Relaxed surfaces of SeTe3Cd4 (P63mc)

Miller indices refer to the conventional cell with roughly a = 9.1 Å, c = 7.5 Å. A slab's termination, or an adsorbate's site, needn't be the most stable one. Unless it was free, the lattice is the bulk crystal's, which may come from another functional.

A (10-10) slab (16 Cd, 4 Se and 12 Te atoms), relaxed in r2SCAN:
32
Lattice="7.4669 0 0 0 9.1177 0 0 0 27.5169" pbc="T T F"
Te 5.487 2.27 6.949
Te 5.487 6.847 6.949
Cd 0.56 2.396 7.906
Cd 0.56 6.721 7.906
Cd 4.667 4.559 8.356
Te 1.934 0 8.482
Cd 4.867 0 8.505
Se 1.908 4.559 8.588
Te 5.664 4.559 11.041
Cd 0.881 0 11.124
Se 5.671 0 11.079
Cd 1.044 4.559 11.146
Cd 4.796 2.191 12.342
Cd 4.796 6.926 12.342
Te 1.954 2.239 12.474
Te 1.954 6.879 12.474
Te 5.687 2.239 15.043
Te 5.687 6.879 15.043
Cd 1.062 2.191 15.175
Cd 1.062 6.926 15.175
Se 1.938 0 16.438
Cd 4.614 0 16.393
Cd 4.778 4.559 16.371
Te 1.93 4.559 16.476
Se 5.642 4.559 18.929
Cd 1.134 0 19.012
Te 5.668 0 19.035
Cd 0.934 4.559 19.161
Cd 4.294 2.396 19.611
Cd 4.294 6.721 19.611
Te 1.754 2.27 20.568
Te 1.754 6.847 20.568

A (10-10) slab (16 Cd, 4 Se and 12 Te atoms), relaxed in r2SCAN:
32
Lattice="7.4669 0 0 0 9.1177 0 0 0 27.7381" pbc="T T F"
Te 5.489 4.559 6.941
Se 5.493 0 7.172
Cd 0.432 0 7.951
Cd 0.541 4.559 7.951
Cd 4.859 2.243 8.434
Cd 4.859 6.875 8.434
Te 1.942 2.242 8.63
Te 1.942 6.875 8.63
Te 5.667 2.278 11.19
Te 5.667 6.839 11.19
Cd 1.042 2.194 11.343
Cd 1.042 6.923 11.343
Cd 4.607 0 12.481
Se 1.935 0 12.583
Te 1.941 4.559 12.632
Cd 4.786 4.559 12.625
Cd 1.053 0 15.113
Te 5.674 0 15.107
Se 5.669 4.559 15.155
Cd 0.874 4.559 15.257
Cd 4.775 2.364 16.395
Cd 4.775 6.753 16.395
Te 1.934 2.281 16.548
Te 1.934 6.837 16.548
Te 5.675 2.317 19.109
Te 5.675 6.801 19.109
Cd 1.126 2.316 19.304
Cd 1.126 6.802 19.304
Cd 4.275 0 19.787
Cd 4.165 4.559 19.787
Se 1.759 4.559 20.566
Te 1.756 0 20.797

A (11-20) slab (24 Cd, 6 Se and 18 Te atoms), relaxed in r2SCAN with the first 16 atoms held:
48
Lattice="7.4669 0 0 0 15.7922 0 0 0 25.8628" pbc="T T F"
Cd 0.976 1.365 11.749
Cd 4.71 14.427 11.749
Te 5.604 1.328 11.814
Te 1.871 14.465 11.814
Cd 4.71 6.531 11.92
Te 1.871 6.568 11.855
Te 5.604 9.224 11.855
Cd 0.976 9.262 11.92
Te 1.871 2.655 14.114
Cd 4.71 2.731 14.114
Cd 0.79 5.264 14.114
Se 5.588 5.264 14.114
Se 1.855 10.528 14.114
Cd 4.524 10.528 14.114
Cd 0.976 13.061 14.114
Te 5.604 13.137 14.114
Te 1.828 6.377 7.044
Te 5.561 9.415 7.044
Te 5.542 1.393 7.094
Te 1.808 14.399 7.094
Cd 4.384 7.052 7.841
Cd 0.65 8.741 7.841
Cd 0.671 0.978 7.942
Cd 4.405 14.814 7.942
Cd 4.577 2.567 9.452
Cd 1.03 5.217 9.476
Cd 4.763 10.576 9.476
Cd 0.844 13.225 9.452
Se 1.877 2.645 9.585
Te 5.621 5.227 9.579
Te 1.887 10.566 9.579
Se 5.611 13.147 9.585
Te 5.595 1.339 16.431
Cd 4.732 6.464 16.371
Te 1.863 6.594 16.369
Te 5.596 9.199 16.369
Cd 0.999 9.328 16.371
Te 1.861 14.453 16.431
Cd 0.992 1.378 16.507
Cd 4.726 14.414 16.507
Cd 4.225 3.098 18.128
Cd 0.606 4.762 18.092
Cd 4.339 11.03 18.092
Cd 0.492 12.694 18.128
Se 1.781 2.557 18.726
Se 5.515 13.235 18.726
Te 5.512 5.412 18.866
Te 1.778 10.38 18.866

A (21-30) slab (32 Cd, 8 Se and 24 Te atoms), relaxed in r2SCAN:
64
Lattice="7.4669 0 0 0 24.1231 0 0 0 25.323" pbc="T T F"
Te 5.573 10.407 7.002
Se 5.578 22.511 7.144
Te 1.846 7.667 7.545
Te 1.856 19.661 7.558
Cd 0.532 22.049 7.854
Cd 0.674 10.135 7.956
Cd 4.41 20.472 8.197
Te 5.575 2.746 8.306
Cd 4.442 8.25 8.293
Te 5.562 14.737 8.432
Cd 4.905 0.12 9.036
Cd 4.713 12.14 9.052
Te 1.986 24.061 9.18
Cd 0.626 2.362 9.272
Se 1.959 12.023 9.284
Cd 0.634 14.287 9.314
Cd 0.864 6.937 10.064
Se 5.643 6.87 10.185
Te 5.661 18.91 10.175
Cd 1.057 19.045 10.188
Cd 4.816 4.289 10.514
Te 1.948 4.364 10.676
Cd 4.809 16.194 10.697
Te 1.943 16.351 10.681
Te 5.682 11.203 11.589
Te 5.695 23.241 11.608
Cd 1.077 11.179 11.7
Cd 1.087 23.153 11.742
Cd 4.794 8.53 12.101
Cd 4.632 20.643 12.147
Te 1.937 8.533 12.19
Se 1.944 20.653 12.172
Te 5.671 3.528 13.133
Cd 1.061 3.532 13.222
Cd 0.899 15.541 13.176
Se 5.677 15.531 13.151
Cd 4.811 0.883 13.623
Cd 4.82 13.031 13.581
Te 1.948 0.859 13.734
Te 1.961 12.943 13.715
Te 5.681 7.697 14.647
Te 5.676 19.834 14.642
Cd 1.075 19.99 14.626
Cd 1.082 7.773 14.809
Se 1.91 5.192 15.138
Cd 4.791 17.14 15.135
Te 1.928 17.275 15.148
Cd 4.598 5.124 15.259
Se 5.692 0.038 16.039
Cd 4.368 21.898 16.009
Cd 4.36 9.699 16.051
Te 5.72 12.124 16.143
Cd 1.172 11.942 16.287
Cd 0.979 24.045 16.271
Te 1.829 21.448 16.891
Cd 0.709 3.811 17.03
Te 1.842 9.316 17.017
Cd 0.677 15.713 17.126
Cd 4.408 1.926 17.367
Cd 4.265 14.135 17.469
Te 5.579 4.394 17.778
Te 5.589 16.524 17.765
Se 1.844 13.674 18.179
Te 1.839 1.654 18.321
